Relaxed structures from a DFT study of CHCHCHCHC adsorbed on Al/Rh-terminated RhAl(110)

They can include metastable forms and reference structures, such as a clean host or a free molecule. Learned potentials proposed many of the starting structures, and made any amorphous part.

A slab (Al32C5H4Rh32), relaxed in rev-vdW-DF2 with the first 32 atoms held:
73
Lattice="10.3569 0 0 -3.4523 9.7646 0 0 0 25" pbc="T T F"
Rh 0.863 1.221 6
Al 3.452 1.221 6
Rh 6.042 1.221 6
Al 8.631 1.221 6
Al 0 3.662 6
Rh 2.589 3.662 6
Al 5.178 3.662 6
Rh 7.768 3.662 6
Rh -0.863 6.103 6
Al 1.726 6.103 6
Rh 4.315 6.103 6
Al 6.905 6.103 6
Al -1.726 8.544 6
Rh 0.863 8.544 6
Al 3.452 8.544 6
Rh 6.042 8.544 6
Al 0 0 8.114
Rh 2.589 0 8.114
Al 5.178 0 8.114
Rh 7.768 0 8.114
Rh -0.863 2.441 8.114
Al 1.726 2.441 8.114
Rh 4.315 2.441 8.114
Al 6.905 2.441 8.114
Al -1.726 4.882 8.114
Rh 0.863 4.882 8.114
Al 3.452 4.882 8.114
Rh 6.042 4.882 8.114
Rh -2.589 7.324 8.114
Al 0 7.324 8.114
Rh 2.589 7.324 8.114
Al 5.179 7.324 8.114
Rh 0.852 1.228 10.184
Al 3.442 1.222 10.231
Rh 6.056 1.194 10.201
Al 5.191 3.649 10.228
Rh 7.785 3.646 10.185
Rh 2.564 3.677 10.196
Rh -0.828 6.096 10.205
Al 1.733 6.103 10.23
Rh 4.3 6.115 10.213
Al 6.92 6.097 10.232
Al -1.729 8.543 10.228
Rh 0.9 8.524 10.24
Al 3.465 8.534 10.227
Rh 6.033 8.562 10.188
Al 8.637 1.221 10.251
Al -0.003 3.656 10.271
Rh 4.321 2.447 12.225
Rh 6.098 4.838 12.238
Rh -2.568 7.301 12.229
Rh -0.893 9.756 12.229
Rh 9.479 2.405 12.279
Rh 0.963 4.918 12.313
Rh 4.282 9.604 12.329
Al 1.735 2.421 12.403
Al 3.588 4.829 12.413
Al -1.696 4.877 12.406
Al 5.289 7.231 12.446
Al 5.064 0.082 12.451
Al 6.899 2.379 12.45
Rh 2.673 7.247 12.492
Al -0.058 7.372 12.488
Al 6.885 9.723 12.457
C 3.029 8.845 13.718
C 1.412 6.455 13.94
H 1.344 5.323 14.168
C 2.351 9.185 14.878
C 0.945 7.137 15.087
H 6.051 0.377 15.355
C 1.356 8.399 15.513
H 0.244 6.606 15.743
H 0.909 8.798 16.426

A slab (Al32C5H4Rh32), relaxed in rev-vdW-DF2 with the first 32 atoms held:
73
Lattice="10.3569 0 0 -3.4523 9.7646 0 0 0 25" pbc="T T F"
Rh 0.863 1.221 6
Al 3.452 1.221 6
Rh 6.042 1.221 6
Al 8.631 1.221 6
Al 0 3.662 6
Rh 2.589 3.662 6
Al 5.178 3.662 6
Rh 7.768 3.662 6
Rh -0.863 6.103 6
Al 1.726 6.103 6
Rh 4.315 6.103 6
Al 6.905 6.103 6
Al -1.726 8.544 6
Rh 0.863 8.544 6
Al 3.452 8.544 6
Rh 6.042 8.544 6
Al 0 0 8.114
Rh 2.589 0 8.114
Al 5.178 0 8.114
Rh 7.768 0 8.114
Rh -0.863 2.441 8.114
Al 1.726 2.441 8.114
Rh 4.315 2.441 8.114
Al 6.905 2.441 8.114
Al -1.726 4.882 8.114
Rh 0.863 4.882 8.114
Al 3.452 4.882 8.114
Rh 6.042 4.882 8.114
Rh -2.589 7.324 8.114
Al 0 7.324 8.114
Rh 2.589 7.324 8.114
Al 5.179 7.324 8.114
Rh 0.875 1.219 10.189
Al 3.468 1.226 10.245
Rh 6.066 1.212 10.214
Al 8.644 1.22 10.24
Al 0.016 3.666 10.228
Rh 2.604 3.653 10.186
Rh 7.752 3.673 10.191
Rh -0.915 6.132 10.231
Al 1.707 6.096 10.225
Rh 4.306 6.08 10.188
Rh 0.854 8.547 10.182
Al 3.447 8.547 10.248
Rh 6.061 8.541 10.176
Al 5.19 3.664 10.268
Al 6.88 6.113 10.265
Al -1.736 8.555 10.27
Rh -0.859 2.471 12.22
Rh 0.86 4.903 12.232
Rh 2.515 7.308 12.232
Rh 2.625 0.009 12.25
Rh 7.816 0.001 12.267
Rh 4.343 2.454 12.263
Al 4.998 7.264 12.313
Al 5.214 0.003 12.428
Al 6.918 2.448 12.445
Al 1.746 2.483 12.431
Al -1.676 4.848 12.358
Rh 6.072 4.943 12.358
Al -0.061 7.314 12.441
Rh 7.599 7.342 12.406
Al 0.092 0.154 12.459
Al 3.432 4.864 12.467
C 6.09 8.534 13.53
C 7.539 5.885 13.909
H 8.416 5.24 14.233
C 5.633 8.187 14.811
C 6.735 5.962 15.073
H 4.948 8.887 15.306
C 5.898 6.998 15.499
H 6.862 5.142 15.791
H 5.412 6.867 16.469

A slab (Al32C5H4Rh32), relaxed in rev-vdW-DF2 with the first 32 atoms held:
73
Lattice="10.3569 0 0 -3.4523 9.7646 0 0 0 25" pbc="T T F"
Rh 0.863 1.221 6
Al 3.452 1.221 6
Rh 6.042 1.221 6
Al 8.631 1.221 6
Al 0 3.662 6
Rh 2.589 3.662 6
Al 5.178 3.662 6
Rh 7.768 3.662 6
Rh -0.863 6.103 6
Al 1.726 6.103 6
Rh 4.315 6.103 6
Al 6.905 6.103 6
Al -1.726 8.544 6
Rh 0.863 8.544 6
Al 3.452 8.544 6
Rh 6.042 8.544 6
Al 0 0 8.114
Rh 2.589 0 8.114
Al 5.178 0 8.114
Rh 7.768 0 8.114
Rh -0.863 2.441 8.114
Al 1.726 2.441 8.114
Rh 4.315 2.441 8.114
Al 6.905 2.441 8.114
Al -1.726 4.882 8.114
Rh 0.863 4.882 8.114
Al 3.452 4.882 8.114
Rh 6.042 4.882 8.114
Rh -2.589 7.324 8.114
Al 0 7.324 8.114
Rh 2.589 7.324 8.114
Al 5.179 7.324 8.114
Rh 0.879 1.2 10.214
Al 3.448 1.224 10.248
Rh 6.06 1.237 10.187
Al 0 3.645 10.245
Rh 2.583 3.67 10.182
Al 5.179 3.682 10.225
Rh 7.78 3.651 10.187
Rh -0.858 6.092 10.189
Rh 4.27 6.142 10.231
Al 6.906 6.086 10.228
Al -1.722 8.532 10.24
Rh 0.872 8.527 10.176
Rh 6.026 8.555 10.191
Al 8.632 1.209 10.269
Al 1.712 6.109 10.27
Al 3.434 8.563 10.265
Rh 4.305 2.516 12.233
Rh 6.021 4.879 12.233
Rh 7.741 7.31 12.22
Al 5.174 0.19 12.313
Rh 9.491 2.411 12.264
Rh 0.867 4.846 12.25
Rh -0.848 9.718 12.267
Al 1.734 2.407 12.428
Al 8.597 4.849 12.431
Al 3.441 4.943 12.441
Al 5.226 7.289 12.36
Rh 2.514 7.477 12.407
Rh 4.267 9.715 12.358
Al 6.902 9.749 12.445
Al 6.915 2.466 12.467
Al -0.115 7.186 12.456
C 0.886 8.502 13.53
C 3.865 8.014 13.913
H 4.764 7.398 14.232
C 1.058 9.04 14.815
C 3.52 8.731 15.085
H 0.169 9.453 15.307
C 2.265 9.176 15.51
H 4.332 8.874 15.809
H 2.223 9.669 16.483

A slab (Al32C5H4Rh32), relaxed in rev-vdW-DF2 with the first 32 atoms held:
73
Lattice="10.3569 0 0 -3.4523 9.7646 0 0 0 25" pbc="T T F"
Rh 0.863 1.221 6
Al 3.452 1.221 6
Rh 6.042 1.221 6
Al 8.631 1.221 6
Al 0 3.662 6
Rh 2.589 3.662 6
Al 5.178 3.662 6
Rh 7.768 3.662 6
Rh -0.863 6.103 6
Al 1.726 6.103 6
Rh 4.315 6.103 6
Al 6.905 6.103 6
Al -1.726 8.544 6
Rh 0.863 8.544 6
Al 3.452 8.544 6
Rh 6.042 8.544 6
Al 0 0 8.114
Rh 2.589 0 8.114
Al 5.178 0 8.114
Rh 7.768 0 8.114
Rh -0.863 2.441 8.114
Al 1.726 2.441 8.114
Rh 4.315 2.441 8.114
Al 6.905 2.441 8.114
Al -1.726 4.882 8.114
Rh 0.863 4.882 8.114
Al 3.452 4.882 8.114
Rh 6.042 4.882 8.114
Rh -2.589 7.324 8.114
Al 0 7.324 8.114
Rh 2.589 7.324 8.114
Al 5.179 7.324 8.114
Rh 0.873 1.218 10.182
Rh 6.023 1.224 10.176
Al 8.636 1.218 10.248
Rh 2.642 3.632 10.231
Al 0.019 3.669 10.225
Rh 7.777 3.685 10.187
Rh -0.877 6.111 10.186
Al 1.71 6.099 10.228
Rh 4.331 6.092 10.191
Al -1.742 8.539 10.245
Rh 0.851 8.546 10.189
Al 3.439 8.544 10.24
Rh 6.017 8.552 10.214
Al 3.463 1.21 10.27
Al 5.203 3.651 10.265
Al 6.893 6.1 10.268
Rh -0.788 2.456 12.232
Rh 0.867 4.862 12.233
Rh 2.586 7.294 12.22
Al 7.085 2.5 12.312
Rh 7.741 7.311 12.263
Rh -0.898 9.756 12.251
Rh 4.267 9.763 12.267
Rh 4.485 2.423 12.407
Al 1.788 2.451 12.441
Rh 6.012 4.821 12.357
Al 3.403 4.916 12.359
Al -0.02 7.281 12.431
Al 5.165 7.316 12.445
Al 6.87 9.761 12.428
Al -1.706 4.9 12.467
Al 1.635 9.611 12.457
C 5.993 1.23 13.531
C 4.544 3.878 13.912
H 3.664 4.52 14.232
C 6.449 1.576 14.812
C 5.342 3.798 15.078
H 7.136 0.876 15.304
C 6.182 2.763 15.503
H 5.213 4.615 15.798
H 6.668 2.892 16.472

A slab (Al32C5H4Rh32), relaxed in rev-vdW-DF2 with the first 32 atoms held:
73
Lattice="10.3569 0 0 -3.4523 9.7646 0 0 0 25" pbc="T T F"
Rh 0.863 1.221 6
Al 3.452 1.221 6
Rh 6.042 1.221 6
Al 8.631 1.221 6
Al 0 3.662 6
Rh 2.589 3.662 6
Al 5.178 3.662 6
Rh 7.768 3.662 6
Rh -0.863 6.103 6
Al 1.726 6.103 6
Rh 4.315 6.103 6
Al 6.905 6.103 6
Al -1.726 8.544 6
Rh 0.863 8.544 6
Al 3.452 8.544 6
Rh 6.042 8.544 6
Al 0 0 8.114
Rh 2.589 0 8.114
Al 5.178 0 8.114
Rh 7.768 0 8.114
Rh -0.863 2.441 8.114
Al 1.726 2.441 8.114
Rh 4.315 2.441 8.114
Al 6.905 2.441 8.114
Al -1.726 4.882 8.114
Rh 0.863 4.882 8.114
Al 3.452 4.882 8.114
Rh 6.042 4.882 8.114
Rh -2.589 7.324 8.114
Al 0 7.324 8.114
Rh 2.589 7.324 8.114
Al 5.179 7.324 8.114
Rh 0.847 1.234 10.213
Al 3.467 1.215 10.232
Rh 6.077 1.214 10.205
Al 8.637 1.221 10.23
Rh 7.804 3.642 10.24
Al 0.012 3.653 10.227
Rh 2.581 3.679 10.188
Al 5.175 3.661 10.228
Rh -0.849 6.077 10.201
Rh 4.304 6.111 10.184
Al 6.894 6.104 10.231
Al -1.713 8.532 10.228
Rh 0.881 8.528 10.185
Rh 6.016 8.56 10.196
Al 1.733 6.104 10.25
Al 3.45 8.539 10.272
Rh 4.336 2.42 12.229
Rh 6.012 4.874 12.229
Rh -2.584 7.33 12.225
Rh -0.807 9.721 12.238
Rh 7.867 0.037 12.313
Rh 0.831 4.723 12.329
Rh 2.574 7.288 12.279
Al 1.836 2.349 12.446
Al -0.006 7.262 12.45
Al 5.187 7.304 12.403
Al -3.317 9.713 12.413
Al 1.756 9.76 12.406
Rh -0.779 2.366 12.492
Al 6.846 2.491 12.489
Al 3.433 4.841 12.457
Al 8.516 4.965 12.451
C -0.422 3.965 13.718
C 8.316 1.577 13.942
H 8.246 0.446 14.169
C -1.1 4.308 14.877
C 7.851 2.259 15.09
H -0.852 5.265 15.353
C 8.263 3.522 15.515
H 7.152 1.728 15.747
H 7.817 3.921 16.428
